Relaxed structures: I-42d CuAlSe2(101) on P63/mmc MoSe2(0001)

3 cells of CuAlSe2(101) on 11 of MoSe2(0001), with [010] along [1-100]; the film is strained by +2.8% and −1.7% in the plane and −0.8% along its normal. The learned potential PET-MAD placed the film on the substrate, for up to three pairs of terminations. DFT then relaxed up to 6 Å on each side of the interface, with the rest of the substrate held and the rest of the film rigid, and the same atoms of each slab alone.

The interface (30 Al, 30 Cu, 44 Mo and 148 Se atoms), relaxed in r2SCAN+rVV10:
252
Lattice="0 5.733 0 -18.2048 -2.8665 0 0 0 64" pbc="T T F"
Se -16.545 -1.911 7.25
Se -13.235 -1.911 7.25
Se -18.2 0.955 7.25
Se -14.89 0.955 7.25
Se -11.58 0.955 7.25
Se -8.27 0.955 7.25
Se -4.96 0.955 7.25
Se -1.65 0.955 7.25
Se -9.925 3.822 7.25
Se -6.615 3.822 7.25
Se -3.305 3.822 7.25
Mo -18.202 -0.956 8.904
Mo -14.892 -0.956 8.904
Mo -11.582 -0.956 8.904
Mo -8.272 -0.956 8.904
Mo -16.547 1.91 8.904
Mo -13.237 1.91 8.904
Mo -9.927 1.91 8.904
Mo -6.617 1.91 8.904
Mo -3.307 1.91 8.904
Mo -4.962 4.777 8.904
Mo -1.652 4.777 8.904
Se -16.547 -1.913 10.553
Se -13.237 -1.913 10.553
Se -18.202 0.954 10.553
Se -14.892 0.954 10.553
Se -11.582 0.954 10.553
Se -8.273 0.954 10.553
Se -4.963 0.954 10.553
Se -1.653 0.954 10.553
Se -9.928 3.821 10.553
Se -6.617 3.821 10.553
Se -3.308 3.821 10.553
Se -14.895 -0.955 13.838
Se -11.585 -0.956 13.838
Se -8.275 -0.955 13.838
Se -16.55 1.911 13.838
Se -13.24 1.911 13.838
Se -9.93 1.911 13.838
Se -6.62 1.911 13.838
Se -3.31 1.911 13.838
Se 0 1.911 13.838
Se -4.965 4.777 13.838
Se -1.655 4.777 13.838
Mo -16.55 -1.911 15.497
Mo -13.24 -1.911 15.497
Mo -14.895 0.956 15.497
Mo -11.585 0.955 15.497
Mo -8.275 0.955 15.497
Mo -4.965 0.955 15.497
Mo -1.655 0.956 15.497
Mo -9.93 3.822 15.497
Mo -6.62 3.822 15.497
Mo -3.31 3.822 15.497
Mo 0 3.822 15.497
Se -14.895 -0.955 17.157
Se -11.585 -0.956 17.157
Se -8.275 -0.955 17.157
Se -16.55 1.911 17.157
Se -13.24 1.911 17.157
Se -9.93 1.911 17.157
Se -6.62 1.911 17.157
Se -3.31 1.911 17.157
Se 0 1.911 17.157
Se -4.965 4.777 17.157
Se -1.655 4.777 17.157
Se -16.55 -1.911 20.401
Se -13.24 -1.911 20.401
Se -14.895 0.956 20.401
Se -11.585 0.955 20.401
Se -8.275 0.955 20.401
Se -4.965 0.955 20.401
Se -1.655 0.956 20.401
Se -9.93 3.822 20.401
Se -6.62 3.822 20.401
Se -3.31 3.822 20.401
Se 0 3.822 20.401
Mo -14.895 -0.955 22.06
Mo -11.585 -0.956 22.06
Mo -8.275 -0.955 22.06
Mo -16.55 1.911 22.06
Mo -13.24 1.911 22.06
Mo -9.93 1.911 22.06
Mo -6.62 1.911 22.06
Mo -3.31 1.911 22.06
Mo 0 1.911 22.06
Mo -4.965 4.777 22.06
Mo -1.655 4.777 22.06
Se -16.55 -1.911 23.72
Se -13.24 -1.911 23.72
Se -14.895 0.956 23.72
Se -11.585 0.955 23.72
Se -8.275 0.955 23.72
Se -4.965 0.955 23.72
Se -1.655 0.956 23.72
Se -9.93 3.822 23.72
Se -6.62 3.822 23.72
Se -3.31 3.822 23.72
Se 0 3.822 23.72
Se -8.309 -0.971 26.943
Se -6.637 1.892 26.937
Se -4.978 4.766 26.944
Se -11.627 -0.96 26.985
Se -14.915 -0.944 27.04
Se -16.555 1.916 27.026
Se -13.286 1.917 27.012
Se -9.962 1.907 26.96
Se -3.318 1.897 26.956
Se -0.006 1.914 27
Se -1.651 4.77 26.975
Mo -8.291 0.939 28.597
Mo -4.986 0.946 28.606
Mo -1.678 0.944 28.631
Mo -11.608 0.963 28.631
Mo -9.948 3.818 28.624
Mo -6.647 3.805 28.588
Mo -3.324 3.811 28.606
Mo -16.574 -1.901 28.677
Mo -13.258 -1.916 28.677
Mo -14.911 0.96 28.703
Mo -0.021 3.824 28.665
Se -4.997 4.749 30.237
Se -8.282 -0.965 30.27
Se -11.583 -0.932 30.277
Se -16.583 1.935 30.319
Se -13.234 1.909 30.34
Se -9.921 1.893 30.264
Se -6.645 1.903 30.255
Se -3.342 1.909 30.269
Se -0.057 1.903 30.31
Se -1.699 4.772 30.305
Se -14.91 -0.974 30.378
Cu -15.327 -1.143 32.861
Se -16.989 0.439 33.213
Se -4.905 0.639 33.182
Se -10.973 3.455 33.214
Cu -9.695 1.7 33.732
Cu -3.587 4.634 33.692
Cu -6.134 -0.898 34.419
Cu -12.314 1.985 34.441
Cu -0.153 1.956 34.475
Se -14.501 3.086 34.523
Se -8.394 0.1 34.668
Se -2.341 3.002 34.655
Al -16.328 1.58 35.134
Al -10.31 -1.286 35.224
Al -4.241 1.6 35.213
Se -18.156 -2.735 35.874
Se -12.126 0.167 35.884
Se -6.062 3.039 35.896
Al -14.011 -1.225 36.428
Al -7.947 1.653 36.464
Al -1.85 4.527 36.462
Se -3.652 0.233 37.104
Se -15.774 0.252 37.072
Se -9.739 3.087 37.123
Cu -17.631 -1.19 37.663
Cu -11.596 1.657 37.692
Cu -5.509 4.54 37.695
Se -7.321 0.27 38.319
Se -13.389 3.137 38.319
Se -1.252 3.137 38.319
Cu -9.14 -1.195 38.939
Cu -15.208 1.671 38.939
Cu -3.072 1.671 38.939
Se -17.049 -2.623 39.56
Se -10.981 0.243 39.56
Se -4.912 3.11 39.56
Al -12.8 -1.194 40.174
Al -6.732 1.673 40.174
Al -0.663 4.54 40.174
Se -14.637 0.219 40.787
Se -2.501 0.219 40.787
Se -8.569 3.086 40.787
Al -16.469 -1.197 41.404
Al -10.401 1.67 41.404
Al -4.333 4.536 41.404
Se -6.147 0.247 42.017
Se -12.215 3.114 42.017
Se -0.079 3.114 42.017
Cu -7.982 -1.202 42.633
Cu -14.051 1.664 42.633
Cu -1.914 1.664 42.633
Se -9.797 0.27 43.255
Se -15.865 3.137 43.255
Se -3.728 3.137 43.255
Cu -11.616 -1.195 43.875
Cu -17.684 1.671 43.875
Cu -5.548 1.671 43.875
Se -13.457 0.243 44.496
Se -1.32 0.244 44.496
Se -7.388 3.11 44.496
Al -15.276 -1.193 45.11
Al -9.208 1.673 45.11
Al -3.139 4.54 45.11
Se -17.113 0.219 45.723
Se -4.977 0.219 45.723
Se -11.045 3.086 45.723
Al -12.877 1.67 46.34
Al -0.741 1.67 46.34
Al -6.809 4.536 46.34
Se -8.623 0.247 46.953
Se -14.691 3.114 46.953
Se -2.555 3.114 46.953
Cu -10.459 -1.202 47.569
Cu -16.527 1.664 47.569
Cu -4.39 1.664 47.569
Se -12.273 0.27 48.192
Se -0.136 0.27 48.192
Se -6.204 3.137 48.192
Cu -14.092 -1.195 48.811
Cu -8.024 1.671 48.811
Cu -1.955 4.538 48.811
Se -15.933 0.243 49.432
Se -3.796 0.244 49.432
Se -9.864 3.11 49.432
Al -17.752 -1.193 50.046
Al -11.684 1.673 50.046
Al -5.615 4.54 50.046
Se -7.453 0.219 50.659
Se -13.521 3.086 50.659
Se -1.385 3.086 50.659
Al -9.285 -1.197 51.276
Al -15.353 1.67 51.276
Al -3.217 1.67 51.276
Se -17.186 -2.647 51.868
Se -11.118 0.22 51.868
Se -5.049 3.086 51.868
Cu -12.957 -1.188 52.602
Cu -6.889 1.679 52.602
Cu -0.82 4.545 52.602
Se -14.825 0.253 53.116
Se -2.688 0.253 53.116
Se -8.756 3.12 53.116
Cu -16.548 -1.353 53.804
Cu -10.48 1.513 53.804
Cu -4.412 4.38 53.804
Se -6.299 0.105 54.312
Se -12.367 2.972 54.312
Se -0.231 2.972 54.312
Al -8.229 -1.227 55.032
Al -14.297 1.639 55.032
Al -2.161 1.639 55.032
Al -12.02 -0.777 55.514
Al -18.088 2.089 55.514
Al -5.952 2.089 55.514
Se -9.94 0.249 55.772
Se -16.009 3.115 55.772
Se -3.872 3.115 55.772
Se -13.683 0.189 56.762
Se -1.546 0.189 56.762
Se -7.614 3.055 56.762

The strained slab of I-42d CuAlSe2(101) alone (30 Al, 30 Cu and 60 Se atoms), relaxed in r2SCAN+rVV10:
120
Lattice="0 5.733 0 -18.2048 -2.8665 0 0 0 38.4" pbc="T T F"
Se -17.01 0.596 7.363
Se -4.873 0.596 7.363
Se -10.941 3.463 7.363
Cu -15.724 -1.093 8.07
Cu -9.656 1.773 8.07
Cu -3.587 4.64 8.07
Cu -6.121 -0.871 8.692
Cu -12.19 1.996 8.692
Cu -0.053 1.996 8.692
Se -8.394 0.111 8.956
Se -14.462 2.977 8.956
Se -2.326 2.977 8.956
Al -10.323 -1.306 9.419
Al -16.391 1.561 9.419
Al -4.254 1.561 9.419
Se -18.192 -2.707 10.142
Se -12.124 0.159 10.142
Se -6.056 3.026 10.142
Al -14.02 -1.203 10.749
Al -7.952 1.663 10.749
Al -1.883 4.53 10.749
Se -15.82 0.242 11.371
Se -3.684 0.242 11.371
Se -9.752 3.108 11.371
Cu -17.658 -1.21 11.958
Cu -11.59 1.656 11.958
Cu -5.522 4.523 11.958
Se -7.332 0.267 12.601
Se -13.4 3.134 12.601
Se -1.264 3.134 12.601
Cu -9.151 -1.198 13.22
Cu -15.219 1.668 13.22
Cu -3.083 1.668 13.22
Se -17.06 -2.626 13.841
Se -10.992 0.241 13.841
Se -4.924 3.107 13.841
Al -12.811 -1.196 14.455
Al -6.743 1.67 14.455
Al -0.674 4.537 14.455
Se -14.648 0.216 15.068
Se -2.512 0.216 15.068
Se -8.58 3.083 15.068
Al -16.48 -1.2 15.685
Al -10.412 1.667 15.685
Al -4.344 4.534 15.685
Se -6.158 0.244 16.298
Se -12.226 3.111 16.298
Se -0.09 3.111 16.298
Cu -7.994 -1.205 16.914
Cu -14.062 1.661 16.914
Cu -1.925 1.661 16.914
Se -9.808 0.267 17.537
Se -15.876 3.134 17.537
Se -3.739 3.134 17.537
Cu -11.627 -1.198 18.157
Cu -17.695 1.668 18.157
Cu -5.559 1.668 18.157
Se -13.468 0.241 18.777
Se -1.331 0.241 18.777
Se -7.4 3.107 18.777
Al -15.287 -1.196 19.391
Al -9.219 1.67 19.391
Al -3.151 4.537 19.391
Se -17.124 0.216 20.005
Se -4.988 0.216 20.005
Se -11.056 3.083 20.005
Al -12.888 1.667 20.621
Al -0.752 1.667 20.621
Al -6.82 4.534 20.621
Se -8.634 0.244 21.234
Se -14.702 3.111 21.234
Se -2.566 3.111 21.234
Cu -10.47 -1.205 21.85
Cu -16.538 1.661 21.85
Cu -4.401 1.661 21.85
Se -12.284 0.267 22.473
Se -0.147 0.267 22.473
Se -6.215 3.134 22.473
Cu -14.103 -1.198 23.093
Cu -8.035 1.668 23.093
Cu -1.966 4.535 23.093
Se -15.944 0.241 23.713
Se -3.807 0.241 23.713
Se -9.876 3.107 23.713
Al -17.763 -1.196 24.327
Al -11.695 1.67 24.327
Al -5.627 4.537 24.327
Se -7.464 0.216 24.941
Se -13.532 3.083 24.941
Se -1.396 3.083 24.941
Al -9.296 -1.2 25.557
Al -15.364 1.667 25.557
Al -3.228 1.667 25.557
Se -17.197 -2.65 26.149
Se -11.129 0.217 26.149
Se -5.061 3.083 26.149
Cu -12.968 -1.191 26.883
Cu -6.9 1.676 26.883
Cu -0.831 4.542 26.883
Se -14.836 0.25 27.397
Se -2.699 0.25 27.397
Se -8.767 3.117 27.397
Cu -16.559 -1.356 28.086
Cu -10.491 1.51 28.086
Cu -4.423 4.377 28.086
Se -6.31 0.102 28.593
Se -12.378 2.969 28.593
Se -0.242 2.969 28.593
Al -8.24 -1.23 29.313
Al -14.308 1.637 29.313
Al -2.172 1.636 29.313
Al -12.031 -0.78 29.795
Al -18.1 2.086 29.795
Al -5.963 2.086 29.795
Se -9.951 0.246 30.053
Se -16.02 3.113 30.053
Se -3.883 3.112 30.053
Se -13.694 0.186 31.043
Se -1.557 0.186 31.043
Se -7.626 3.052 31.043

The interface (30 Al, 30 Cu, 44 Mo and 148 Se atoms), relaxed in r2SCAN+rVV10:
252
Lattice="0 5.733 0 -18.2048 -2.8665 0 0 0 64" pbc="T T F"
Se -16.545 -1.911 7.113
Se -13.235 -1.911 7.113
Se -18.2 0.955 7.113
Se -14.89 0.955 7.113
Se -11.58 0.955 7.113
Se -8.27 0.955 7.113
Se -4.96 0.955 7.113
Se -1.65 0.955 7.113
Se -9.925 3.822 7.113
Se -6.615 3.822 7.113
Se -3.305 3.822 7.113
Mo -18.202 -0.956 8.768
Mo -14.892 -0.956 8.768
Mo -11.582 -0.956 8.768
Mo -8.272 -0.956 8.768
Mo -16.547 1.91 8.768
Mo -13.237 1.91 8.768
Mo -9.927 1.91 8.768
Mo -6.617 1.91 8.768
Mo -3.307 1.91 8.768
Mo -4.962 4.777 8.768
Mo -1.652 4.777 8.768
Se -16.547 -1.913 10.417
Se -13.237 -1.913 10.417
Se -18.202 0.954 10.417
Se -14.892 0.954 10.417
Se -11.582 0.954 10.417
Se -8.273 0.954 10.417
Se -4.963 0.954 10.417
Se -1.653 0.954 10.417
Se -9.928 3.821 10.417
Se -6.617 3.821 10.417
Se -3.308 3.821 10.417
Se -14.895 -0.955 13.702
Se -11.585 -0.956 13.702
Se -8.275 -0.955 13.702
Se -16.55 1.911 13.702
Se -13.24 1.911 13.702
Se -9.93 1.911 13.702
Se -6.62 1.911 13.702
Se -3.31 1.911 13.702
Se 0 1.911 13.702
Se -4.965 4.777 13.702
Se -1.655 4.777 13.702
Mo -16.55 -1.911 15.361
Mo -13.24 -1.911 15.361
Mo -14.895 0.956 15.361
Mo -11.585 0.955 15.361
Mo -8.275 0.955 15.361
Mo -4.965 0.955 15.361
Mo -1.655 0.956 15.361
Mo -9.93 3.822 15.361
Mo -6.62 3.822 15.361
Mo -3.31 3.822 15.361
Mo 0 3.822 15.361
Se -14.895 -0.955 17.02
Se -11.585 -0.956 17.02
Se -8.275 -0.955 17.02
Se -16.55 1.911 17.02
Se -13.24 1.911 17.02
Se -9.93 1.911 17.02
Se -6.62 1.911 17.02
Se -3.31 1.911 17.02
Se 0 1.911 17.02
Se -4.965 4.777 17.02
Se -1.655 4.777 17.02
Se -16.55 -1.911 20.265
Se -13.24 -1.911 20.265
Se -14.895 0.956 20.265
Se -11.585 0.955 20.265
Se -8.275 0.955 20.265
Se -4.965 0.955 20.265
Se -1.655 0.956 20.265
Se -9.93 3.822 20.265
Se -6.62 3.822 20.265
Se -3.31 3.822 20.265
Se 0 3.822 20.265
Mo -14.895 -0.955 21.924
Mo -11.585 -0.956 21.924
Mo -8.275 -0.955 21.924
Mo -16.55 1.911 21.924
Mo -13.24 1.911 21.924
Mo -9.93 1.911 21.924
Mo -6.62 1.911 21.924
Mo -3.31 1.911 21.924
Mo 0 1.911 21.924
Mo -4.965 4.777 21.924
Mo -1.655 4.777 21.924
Se -16.55 -1.911 23.583
Se -13.24 -1.911 23.583
Se -14.895 0.956 23.583
Se -11.585 0.955 23.583
Se -8.275 0.955 23.583
Se -4.965 0.955 23.583
Se -1.655 0.956 23.583
Se -9.93 3.822 23.583
Se -6.62 3.822 23.583
Se -3.31 3.822 23.583
Se 0 3.822 23.583
Se -18.198 -0.984 26.84
Se -14.895 -0.972 26.846
Se -11.59 -0.962 26.842
Se -8.274 -0.967 26.831
Se -16.55 1.892 26.845
Se -13.239 1.899 26.844
Se -9.934 1.9 26.837
Se -6.623 1.891 26.83
Se -3.304 1.886 26.833
Se -1.655 4.748 26.837
Se -4.962 4.751 26.829
Mo -16.549 -1.93 28.508
Mo -13.238 -1.926 28.502
Mo -14.892 0.942 28.5
Mo -11.585 0.947 28.503
Mo -8.274 0.942 28.493
Mo -4.968 0.93 28.481
Mo -1.649 0.925 28.491
Mo -9.928 3.817 28.488
Mo -6.618 3.801 28.486
Mo -3.312 3.797 28.495
Mo -0.005 3.791 28.495
Se -8.266 -0.974 30.143
Se -16.56 1.879 30.148
Se -9.925 1.916 30.139
Se -3.31 1.872 30.131
Se -4.971 4.76 30.144
Se -14.888 -0.963 30.154
Se -11.582 -0.969 30.159
Se -13.239 1.899 30.166
Se -6.615 1.891 30.151
Se -0.004 1.885 30.163
Se -1.658 4.749 30.156
Se -15.702 -2.465 33.248
Se -9.618 0.36 33.261
Se -3.552 3.276 33.254
Se -13.386 0.466 34.18
Se -1.252 0.475 34.175
Se -7.323 3.331 34.175
Al -11.317 -0.579 34.474
Al -17.382 2.309 34.477
Al -5.24 2.317 34.472
Al -15.086 -1.002 34.96
Al -9.016 1.851 34.956
Al -2.949 4.742 34.967
Se -17.029 0.312 35.66
Se -4.894 0.32 35.659
Se -10.961 3.163 35.661
Cu -6.78 4.587 36.146
Cu -12.855 1.718 36.157
Cu -0.712 1.723 36.15
Se -8.493 0.462 36.864
Se -14.563 3.332 36.863
Se -2.424 3.335 36.863
Cu -10.36 -1.006 37.375
Cu -16.431 1.869 37.378
Cu -4.292 1.872 37.381
Se -12.188 0.434 38.099
Se -0.055 0.439 38.098
Se -6.123 3.306 38.097
Al -14.017 -0.983 38.709
Al -7.949 1.884 38.709
Al -1.881 4.75 38.709
Se -15.855 0.43 39.322
Se -3.718 0.43 39.322
Se -9.786 3.296 39.322
Al -17.687 -0.986 39.939
Al -11.618 1.88 39.939
Al -5.55 4.747 39.939
Se -7.364 0.458 40.552
Se -13.433 3.324 40.552
Se -1.296 3.324 40.552
Cu -9.2 -0.992 41.168
Cu -15.268 1.875 41.168
Cu -3.132 1.875 41.168
Se -17.082 -2.386 41.791
Se -11.014 0.481 41.791
Se -4.946 3.347 41.791
Cu -12.833 -0.985 42.41
Cu -6.765 1.882 42.41
Cu -0.697 4.748 42.41
Se -14.674 0.454 43.031
Se -2.538 0.454 43.031
Se -8.606 3.321 43.031
Al -16.493 -0.983 43.645
Al -10.425 1.884 43.645
Al -4.357 4.75 43.645
Se -6.194 0.43 44.258
Se -12.262 3.296 44.258
Se -0.126 3.296 44.258
Al -8.026 -0.986 44.875
Al -14.095 1.88 44.875
Al -1.958 1.88 44.875
Se -15.909 -2.409 45.488
Se -9.841 0.458 45.488
Se -3.772 3.324 45.488
Cu -11.676 -0.992 46.104
Cu -17.744 1.875 46.104
Cu -5.608 1.875 46.104
Se -13.49 0.481 46.727
Se -1.354 0.481 46.727
Se -7.422 3.347 46.727
Cu -15.309 -0.985 47.347
Cu -9.241 1.882 47.347
Cu -3.173 4.748 47.347
Se -17.15 0.454 47.967
Se -5.014 0.454 47.967
Se -11.082 3.321 47.967
Al -6.833 -0.983 48.581
Al -12.901 1.883 48.581
Al -0.764 1.883 48.581
Se -8.67 0.43 49.194
Se -14.738 3.296 49.194
Se -2.602 3.296 49.194
Al -10.502 -0.986 49.811
Al -16.57 1.88 49.811
Al -4.434 1.88 49.811
Se -12.316 0.458 50.424
Se -0.18 0.458 50.424
Se -6.248 3.324 50.424
Cu -14.152 -0.992 51.04
Cu -8.084 1.875 51.04
Cu -2.015 4.741 51.04
Se -15.966 0.481 51.663
Se -3.83 0.481 51.663
Se -9.898 3.347 51.663
Cu -17.768 -0.998 52.303
Cu -11.7 1.868 52.303
Cu -5.632 4.735 52.303
Se -7.475 0.449 52.885
Se -13.544 3.316 52.885
Se -1.407 3.316 52.885
Al -9.277 -0.989 53.517
Al -15.345 1.877 53.517
Al -3.209 1.877 53.517
Se -17.238 -2.496 54.121
Se -11.17 0.371 54.121
Se -5.101 3.237 54.121
Al -12.979 -1.094 54.842
Al -6.911 1.773 54.842
Al -0.843 4.639 54.842
Se -14.923 0.31 55.292
Se -2.787 0.31 55.292
Se -8.855 3.176 55.292
Cu -17.199 -0.642 55.568
Cu -5.062 -0.642 55.568
Cu -11.13 2.224 55.568
Cu -7.58 -0.881 56.121
Cu -13.648 1.985 56.121
Cu -1.512 1.985 56.121
Se -6.317 0.802 56.903
Se -12.385 3.668 56.903
Se -0.249 3.668 56.903

The strained slab of I-42d CuAlSe2(101) alone (30 Al, 30 Cu and 60 Se atoms), relaxed in r2SCAN+rVV10:
120
Lattice="0 5.733 0 -18.2048 -2.8665 0 0 0 38.4" pbc="T T F"
Se -15.714 -2.449 7.346
Se -9.646 0.418 7.346
Se -3.577 3.284 7.346
Se -13.381 0.472 8.353
Se -1.244 0.472 8.352
Se -7.312 3.338 8.352
Al -11.298 -0.553 8.606
Al -17.367 2.313 8.606
Al -5.23 2.313 8.606
Al -15.086 -1.012 9.081
Al -9.018 1.855 9.081
Al -2.949 4.721 9.081
Se -17.019 0.319 9.794
Se -4.882 0.319 9.793
Se -10.951 3.185 9.794
Cu -12.843 1.748 10.312
Cu -0.707 1.747 10.312
Cu -6.775 4.614 10.312
Se -8.505 0.469 10.997
Se -14.573 3.336 10.997
Se -2.437 3.336 10.997
Cu -10.365 -0.995 11.52
Cu -16.434 1.872 11.52
Cu -4.297 1.872 11.52
Se -12.197 0.438 12.241
Se -0.06 0.438 12.241
Se -6.128 3.304 12.241
Al -14.028 -0.98 12.847
Al -7.96 1.887 12.847
Al -1.892 4.753 12.847
Se -15.866 0.433 13.46
Se -3.729 0.433 13.46
Se -9.798 3.299 13.46
Al -17.698 -0.983 14.077
Al -11.63 1.883 14.077
Al -5.561 4.75 14.077
Se -7.376 0.461 14.69
Se -13.444 3.327 14.69
Se -1.307 3.327 14.69
Cu -9.211 -0.989 15.306
Cu -15.279 1.878 15.306
Cu -3.143 1.878 15.306
Se -17.094 -2.383 15.929
Se -11.025 0.484 15.929
Se -4.957 3.35 15.929
Cu -12.845 -0.982 16.549
Cu -6.776 1.885 16.549
Cu -0.708 4.751 16.549
Se -14.685 0.457 17.169
Se -2.549 0.457 17.169
Se -8.617 3.323 17.169
Al -16.505 -0.98 17.783
Al -10.436 1.887 17.783
Al -4.368 4.753 17.783
Se -6.205 0.433 18.397
Se -12.274 3.299 18.397
Se -0.137 3.299 18.397
Al -8.037 -0.983 19.013
Al -14.106 1.883 19.013
Al -1.969 1.883 19.013
Se -15.92 -2.406 19.627
Se -9.852 0.461 19.627
Se -3.783 3.327 19.627
Cu -11.687 -0.989 20.242
Cu -17.755 1.878 20.242
Cu -5.619 1.878 20.242
Se -13.501 0.484 20.865
Se -1.365 0.484 20.865
Se -7.433 3.35 20.865
Cu -15.32 -0.982 21.485
Cu -9.252 1.885 21.485
Cu -3.184 4.751 21.485
Se -17.161 0.457 22.105
Se -5.025 0.457 22.105
Se -11.093 3.324 22.105
Al -6.844 -0.98 22.719
Al -12.912 1.886 22.719
Al -0.776 1.886 22.719
Se -8.681 0.433 23.333
Se -14.75 3.299 23.333
Se -2.613 3.299 23.333
Al -10.513 -0.983 23.95
Al -16.582 1.883 23.95
Al -4.445 1.883 23.95
Se -12.328 0.461 24.563
Se -0.191 0.461 24.563
Se -6.259 3.327 24.563
Cu -14.163 -0.989 25.178
Cu -8.095 1.878 25.178
Cu -2.026 4.744 25.178
Se -15.977 0.484 25.801
Se -3.841 0.484 25.801
Se -9.909 3.35 25.801
Cu -17.78 -0.995 26.441
Cu -11.711 1.871 26.441
Cu -5.643 4.738 26.441
Se -7.486 0.452 27.023
Se -13.555 3.319 27.023
Se -1.418 3.319 27.023
Al -9.288 -0.986 27.655
Al -15.357 1.881 27.655
Al -3.22 1.881 27.655
Se -17.249 -2.493 28.259
Se -11.181 0.374 28.259
Se -5.113 3.24 28.259
Al -12.99 -1.091 28.98
Al -6.922 1.776 28.98
Al -0.854 4.642 28.98
Se -14.934 0.313 29.43
Se -2.798 0.313 29.43
Se -8.866 3.179 29.43
Cu -17.21 -0.639 29.707
Cu -5.074 -0.639 29.707
Cu -11.142 2.227 29.707
Cu -7.591 -0.878 30.259
Cu -13.66 1.988 30.259
Cu -1.523 1.988 30.259
Se -6.328 0.805 31.041
Se -12.397 3.671 31.041
Se -0.26 3.671 31.041
